Relaxed structures: amorphous Si57B31Al12 oxide

A learned potential made each cell by melting and quenching, and DFT then relaxed it at 0 K.

A cell of the glass, with its volume free (Al5B11O64Si20), relaxed in r2SCAN+rVV10:
100
Lattice="11.4162 0 0 0 11.4162 0 0 0 11.4162" pbc="T T T"
O 11.061 0.548 0.082
Si 10.647 10.401 0.093
O 9.04 10.218 0.325
O 10.588 6.218 0.418
Si 5.464 5.646 0.461
O 4.747 11.05 0.553
O 3.996 6.213 0.827
O 8.195 3.824 0.889
O 1.445 5.736 1.107
O 6.889 9.716 1.204
B 0.261 6.389 1.255
O 11.4 9.715 1.324
B 8.232 9.828 1.357
O 5.902 4.75 1.73
Si 5.443 10.197 1.73
Si 2.891 5.705 1.894
O 6.612 2.118 1.973
Si 7.092 3.688 2.031
O 4.503 8.915 2.054
O 0.089 7.247 2.301
O 3.019 4.203 2.471
O 4.108 2.075 2.57
Si 0.373 8.811 2.573
O 8.765 9.484 2.579
B 3.053 2.88 2.83
O 1.927 9.114 2.817
Si 5.538 1.464 3.007
O 5.576 11.26 2.961
O 3.057 6.809 3.086
Si 3.365 8.416 3.102
O 1.984 2.317 3.492
O 7.438 4.022 3.589
B 9.581 9.833 3.581
O 10.801 9.212 3.816
O 0.292 0.464 4.34
O 5.934 2.014 4.476
O 3.856 8.96 4.525
O 9.278 10.856 4.45
Si 1.73 1.179 4.616
O 2.86 0.058 4.833
Si 7.071 3.114 4.891
O 8.501 2.329 5.137
Si 10.539 11.384 5.314
O 0.735 4.63 5.542
Si 3.037 9.965 5.514
B 0.541 5.88 5.779
O 1.619 9.341 5.817
O 1.459 2.04 5.976
O 0.349 7.065 6.041
B 9.13 2.239 6.328
O 6.635 3.81 6.267
O 10.08 1.185 6.372
Si 1.464 3.503 6.579
O 10.889 10.442 6.616
O 2.959 4.051 6.778
Al 0.315 8.777 6.838
O 4.03 10.117 6.772
O 5.457 7.823 7.337
O 8.903 2.902 7.458
O 10.001 8.266 7.472
Al 7.149 2.969 7.719
O 6.705 1.3 7.76
Si 4.987 9.296 7.778
Al 10.217 0.136 7.904
O 0.611 3.597 7.93
O 4.387 5.887 7.948
O 6.372 10.091 7.914
B 5.556 6.612 7.968
Si 3.708 4.475 8.156
O 1.039 8.756 8.41
O 4.819 3.316 8.49
B 9.317 8.196 8.512
O 8.702 11.092 8.506
Si 7.116 11.378 8.536
O 6.681 6.16 8.576
O 11.355 0.84 8.928
O 4.087 9.146 9.152
O 2.573 4.529 9.33
Si 1.045 4.006 9.457
O 8.615 7.961 9.543
B 0.947 9.434 9.549
O 3.851 0.029 9.624
O 7.124 3.34 9.564
B 3.307 10.17 9.632
O 0.013 5.177 9.883
Si 5.508 3.275 9.965
Al 7.638 6.55 9.963
O 6.562 0.053 10.079
O 11.1 9.627 10.144
O 9.051 5.344 10.22
O 2.05 10.006 10.154
Si 11.12 1.646 10.299
O 9.777 2.514 10.306
O 0.932 2.736 10.45
Si 5.081 0.413 10.607
Al 8.553 3.612 10.645
B 10.393 5.59 10.645
O 5.116 4.625 10.669
O 5.057 2.021 10.829
O 6.616 6.632 11.358

A cell of the glass, with its volume free (Al4B12O66Si21), relaxed in r2SCAN+rVV10:
103
Lattice="11.4196 0 0 0 11.4196 0 0 0 11.4196" pbc="T T T"
O 6.394 0.872 0.064
O 0.32 10.946 0.138
O 3.193 5.945 0.242
O 7.635 3.1 0.39
Si 11.057 5.007 0.406
O 3.763 0.971 0.591
B 2.523 1.551 0.817
O 1.942 7.916 0.802
O 9.325 10.232 0.838
O 9.511 4.914 0.901
Si 6.216 7.618 1.281
Si 10.775 10.615 1.433
Si 8.638 3.709 1.491
O 0.591 4.683 1.683
Si 3.917 5.703 1.689
O 6.401 9.2 1.653
O 4.824 4.388 1.915
O 4.852 7.023 1.892
O 9.667 2.579 2.007
O 7.526 6.921 1.982
O 1.982 1.543 2.078
Si 1.206 8.219 2.19
O 0.109 9.406 2.188
O 10.53 0.417 2.462
B 9.615 1.411 2.722
O 7.676 4.371 2.674
O 2.765 5.658 2.831
O 0.415 6.944 2.794
B 6.467 9.698 2.921
Si 1.166 5.507 2.956
O 2.405 8.548 3.215
B 1.973 0.932 3.311
Al 5.83 4.273 3.317
Si 7.641 5.997 3.295
O 7.491 10.498 3.265
O 2.416 11.069 3.475
O 8.644 1.325 3.673
O 5.453 9.332 3.757
O 6.255 5.807 4.052
O 8.919 6.26 4.213
Si 2.393 9.691 4.33
Si 7.821 0.147 4.438
O 1.516 1.605 4.43
O 0.885 4.931 4.44
O 5.705 3.136 4.537
O 6.393 0.686 5.007
B 5.029 9.412 5.029
O 3.898 1.437 5.289
O 3.695 9.496 5.281
O 1.106 9.556 5.305
Si 5.426 1.896 5.462
B 9.288 6.343 5.539
O 8.634 10.954 5.642
Si 2.385 1.614 5.812
Si 0.508 5.671 5.84
O 0.984 7.227 5.777
B 0.483 8.504 5.926
O 10.325 5.583 5.989
O 5.904 9.403 6.108
O 8.698 7.212 6.4
O 2.196 3.014 6.555
O 10.798 8.771 6.666
O 2.049 0.431 6.897
O 5.672 2.2 7.066
O 1.142 4.996 7.167
Al 8.484 10.933 7.337
O 4.237 11.074 7.293
B 1.704 3.81 7.545
Si 9.527 8.14 7.472
Si 5.521 10.138 7.479
B 2.889 11.083 7.652
O 8.538 9.314 7.921
O 6.662 11.307 7.906
O 9.23 0.882 8.041
Si 6.005 1.421 8.417
O 10.121 7.303 8.746
O 5.292 9.127 8.746
O 2.528 10.343 8.73
O 1.815 3.46 8.863
O 7.071 2.207 9.326
Si 10.05 0.851 9.402
O 11.385 1.738 9.387
O 4.78 1.08 9.452
O 10.568 10.725 9.513
Al 3.618 9.37 9.647
Si 0.946 2.814 10.067
O 3.178 7.854 10.23
Si 10.531 7.671 10.275
O 0.239 8.852 10.348
Al 6.211 9.156 10.355
B 11.39 10.186 10.44
O 7.678 9.984 10.569
O 9.071 1.234 10.669
O 11.38 3.896 10.725
Si 7.571 1.816 10.833
O 4.746 10.26 10.824
Si 4.896 0.49 10.988
O 9.21 8.217 11.027
O 11.186 6.434 11.082
O 6.176 7.615 11.1
O 1.911 2.172 11.189
B 8.723 9.487 11.272
B 2.764 7.234 11.351

A cell of the glass, with its volume free (Al4B10O63Si21), relaxed in r2SCAN+rVV10:
98
Lattice="11.4963 0 0 0 11.4963 0 0 0 11.4963" pbc="T T T"
O 9.735 9.987 0.005
Al 5.365 9.061 0.062
O 6.245 10.538 0.076
O 9.501 4.492 0.45
O 11.129 2.772 0.581
O 6.7 7.876 0.643
O 11.328 0.126 0.726
B 9.843 3.191 0.651
O 9.286 6.865 0.663
O 8.827 2.267 0.846
Si 5.891 0.347 0.933
Si 0.618 1.52 0.895
B 9.822 5.692 1.03
B 10.342 10.714 0.962
O 7.128 0.946 1.787
B 8.172 1.804 1.942
O 5.21 9.133 2.011
O 4.816 11.45 2.145
O 10.619 5.682 2.167
Si 6.604 8.238 2.254
O 9.976 10.489 2.269
O 1.252 1.75 2.372
B 4.815 10.268 2.786
O 7.798 9.095 2.929
O 8.596 2.172 3.198
O 6.099 7.028 3.156
Si 9.368 9.455 3.324
Si 10.009 6.471 3.434
O 10.184 8.071 3.416
O 8.428 6.1 3.525
Si 0.734 1.949 3.877
O 6.277 4.534 3.89
O 11.2 0.73 4.149
O 11.446 3.356 4.061
Si 6.935 5.999 4.081
O 4.584 10.032 4.088
O 10.702 5.836 4.736
Si 8.394 2.349 4.795
O 9.577 10.211 4.765
O 4.266 3.055 4.853
O 1.917 1.918 4.974
Si 5.765 3.565 5.096
O 2.191 10.516 5.091
O 6.83 2.358 5.194
Si 10.678 4.278 5.153
Si 10.235 0.111 5.276
O 9.149 3.717 5.264
Si 3.623 9.828 5.366
O 9.053 1.129 5.629
O 6.79 6.433 5.64
O 3.401 8.273 5.794
Si 3.069 2.619 5.86
O 5.796 4.426 6.477
O 1.88 6.318 6.508
Al 1.151 10.373 6.453
O 11.453 4.264 6.56
B 6.125 5.752 6.631
O 11.251 11.462 6.588
O 2.495 3.861 6.689
O 4.266 10.528 6.7
O 3.69 1.572 6.911
Si 2.296 7.817 6.928
O 0.984 8.745 6.897
Si 1.341 4.915 7.102
Si 3.62 0.152 7.663
O 5.771 6.378 7.773
O 1.966 11.298 7.823
Al 0.487 0.799 8.277
O 2.986 8.075 8.408
O 8.765 1.671 8.746
O 1.045 5.245 8.66
O 1.25 2.225 8.861
O 3.579 5.292 8.924
O 4.421 0.209 9.061
O 6.396 1.956 9.126
B 7.69 2.423 9.133
Si 5.085 5.827 9.138
O 10.647 0.296 9.178
B 9.311 0.517 9.25
O 8.041 3.699 9.481
O 3.746 2.559 9.703
Si 5.001 1.556 9.826
O 5.903 4.636 9.836
B 7.288 4.785 9.812
Si 2.192 5.379 9.787
O 8.472 11.107 9.816
O 7.791 6.001 10.003
Si 3.378 7.877 9.973
Si 2.184 2.59 10.133
O 4.898 7.178 10.058
O 8.268 8.782 10.111
B 8.825 9.947 10.46
O 2.277 6.807 10.567
O 1.988 4.099 10.736
O 3.731 9.115 10.935
Al 8.1 7.335 11.007
O 1.839 1.55 11.334
O 5.24 1.416 11.425

A cell of the glass, with its volume free (Al4B12O64Si20), relaxed in r2SCAN+rVV10:
100
Lattice="11.2686 0 0 0 11.2686 0 0 0 11.2686" pbc="T T T"
Si 4.204 9.49 0.24
O 6.872 4.597 0.278
O 3.453 5.903 0.268
O 7.968 10.849 0.358
B 2.863 4.699 0.553
O 0.115 6.216 0.827
O 7.999 8.214 0.791
Si 7.068 9.635 0.867
O 0.56 9.483 1.073
O 2.038 4.604 1.634
B 7.34 4.72 1.618
O 8.324 5.63 1.8
O 4.018 9.547 1.839
Si 0.76 5.491 2.117
B 0.647 10.042 2.31
O 6.568 9.847 2.375
O 0.59 0.124 2.524
Al 8.378 7.183 2.469
O 6.825 3.921 2.557
O 10.923 4.51 2.758
O 9.912 7.781 2.898
Si 5.084 9.701 3.066
O 1.06 6.636 3.213
O 0.791 9.237 3.407
O 7.122 7.382 3.595
Si 0.035 7.825 3.682
O 0.485 2.362 3.892
O 9.136 2.883 3.881
Si 10.591 3.45 3.904
O 4.718 11.021 3.887
Si 0.792 0.788 4.007
O 5.038 8.423 4.037
Al 7.494 3.417 4.073
B 5.987 7.446 4.301
O 2.339 0.717 4.407
O 6.533 2.109 4.711
Si 3.734 0.298 5.042
O 11.08 0.131 5.1
O 7.539 4.662 5.299
O 5.675 6.604 5.339
O 11.034 7.7 5.266
O 10.834 4.272 5.397
B 5.762 1.893 5.737
O 4.442 1.567 5.766
O 3.43 10.422 6.14
Si 6.52 5.507 6.175
O 6.442 10.823 6.489
Si 10.649 0.014 6.661
B 10.879 4.246 6.653
Si 10.89 8.097 6.809
O 9.166 0.604 6.876
O 5.439 4.496 6.907
O 7.549 8.809 6.932
B 6.404 9.554 6.949
O 6.368 2.069 7.105
O 10.783 9.691 7.061
Al 7.525 0.588 7.369
O 7.258 6.224 7.435
O 9.613 7.358 7.473
O 5.255 9.033 7.505
O 0.426 0.867 7.562
O 0.886 7.389 7.558
Si 3.898 9.913 7.581
Si 8.052 7.556 7.817
O 10.89 4.24 7.902
Si 5.744 3.354 7.985
O 2.74 9.045 8.245
O 4.046 11.206 8.587
O 1.796 3.711 8.746
O 4.389 2.966 8.766
Si 1.831 7.839 8.773
O 6.88 3.744 9.04
O 7.402 0.231 9.057
Al 0.72 1.072 9.224
B 0.462 4.014 9.161
O 2.731 6.608 9.365
O 7.856 7.91 9.404
Si 3.005 3.037 9.554
B 3.394 0.233 9.725
O 2.523 1.406 9.671
O 11.2 2.661 9.737
O 0.951 8.333 10.029
O 0.292 5.031 10.088
O 0.558 10.943 10.148
B 9.88 2.517 10.19
O 9.498 1.223 10.311
O 9.09 3.588 10.405
Si 7.939 0.701 10.47
Si 7.436 3.517 10.539
O 9.693 6.504 10.517
B 3.289 6.863 10.597
Si 8.908 7.9 10.623
O 9.882 9.175 10.57
Si 0.184 9.543 10.778
B 10.867 5.887 10.881
O 3.628 8.152 10.882
O 3.471 10.816 10.88
O 7.101 1.992 11.001
O 3.13 3.586 11.055
O 5.791 9.509 11.159

A cell of the glass, with its volume free (Al4B12O66Si21), relaxed in r2SCAN+rVV10:
103
Lattice="11.0909 0 0 0 11.0909 0 0 0 11.0909" pbc="T T T"
B 4.869 10.959 0.164
Si 9.137 4.555 0.28
O 3.536 10.638 0.363
O 10.299 5.664 0.519
O 5.851 10.078 0.452
O 2.58 3.658 0.729
O 7.082 1.63 0.85
B 3.949 3.621 0.786
Si 7.036 9.087 0.904
O 8.449 9.813 0.947
Al 9.704 10.962 0.927
O 0.079 8.032 0.986
O 0.519 2.541 1.166
O 2.591 8.286 1.306
B 1.857 2.681 1.383
O 5.943 6.097 1.361
O 8.685 3.888 1.654
O 4.59 2.954 1.814
O 0.124 10.794 1.858
Al 8.064 2.342 2.034
Si 1.227 7.916 2.117
O 9.306 1.135 2.301
O 2.537 1.841 2.251
O 6.556 8.44 2.347
B 3.885 1.969 2.456
O 0.998 6.391 2.69
Si 6.01 6.959 2.735
Si 10.666 0.579 3.085
O 4.581 1.147 3.301
O 9.385 6.472 3.273
O 4.59 6.95 3.539
O 1.164 8.782 3.464
O 7.246 2.536 3.589
O 10.792 4.315 3.701
Si 10.884 5.927 3.665
O 7.052 6.235 3.741
O 0.411 1.756 3.836
B 6.362 3.222 4.136
B 8.328 6.342 4.157
O 10.106 10.679 4.215
O 2.753 10.649 4.323
Si 4.051 0.433 4.656
Si 11.053 3.061 4.67
O 5.522 3.904 4.767
Si 1.983 9.298 4.753
O 2.649 5.667 4.941
Si 3.848 6.81 4.987
O 0.021 6.514 5.199
O 3.07 8.213 5.274
O 5.139 10.655 5.446
O 9.747 2.601 5.512
O 8.554 6.306 5.523
O 3.665 1.697 5.622
O 1.151 3.57 5.664
Si 10.364 10.076 5.669
O 9.549 8.689 5.754
O 0.866 9.737 5.85
O 4.833 6.236 6.141
Si 9.855 7.134 6.054
Si 2.102 4.767 6.157
Al 5.176 4.548 6.385
B 3.203 2.427 6.634
O 3.47 3.844 6.594
O 9.711 0.079 6.672
Si 9.621 1.693 6.871
Al 5.25 10.618 7.15
O 6.07 3.61 7.492
O 1.577 5.5 7.487
O 8.251 2.098 7.565
O 10.069 7.013 7.64
O 2.542 1.956 7.689
O 10.96 2.061 7.689
O 5.917 0.932 7.773
O 4.543 9.351 8.001
Si 6.739 2.285 8.13
O 2.906 7.605 8.165
Si 1.182 1.509 8.432
O 11.061 9.053 8.391
O 1.245 11.002 8.493
B 10.325 7.922 8.631
B 3.823 8.467 8.732
Si 2.212 6.261 8.789
B 0.88 9.831 9.072
O 3.329 5.246 9.352
O 6.841 2.428 9.732
O 5.507 6.079 9.821
O 1.142 2.223 9.859
O 9.862 7.645 9.877
B 4.505 5.18 10.024
O 1.12 6.564 9.95
O 3.891 8.446 10.112
O 1.475 9.424 10.232
O 9.86 3.451 10.41
O 10.118 0.864 10.671
O 5.138 1.09 10.714
O 7.87 5.305 10.683
B 6.381 1.724 10.81
Si 10.9 2.267 10.795
O 4.737 4.196 10.947
Si 10.906 6.954 10.893
O 7.106 7.857 10.926
Si 6.646 6.312 10.978
Si 2.851 9.219 11.086
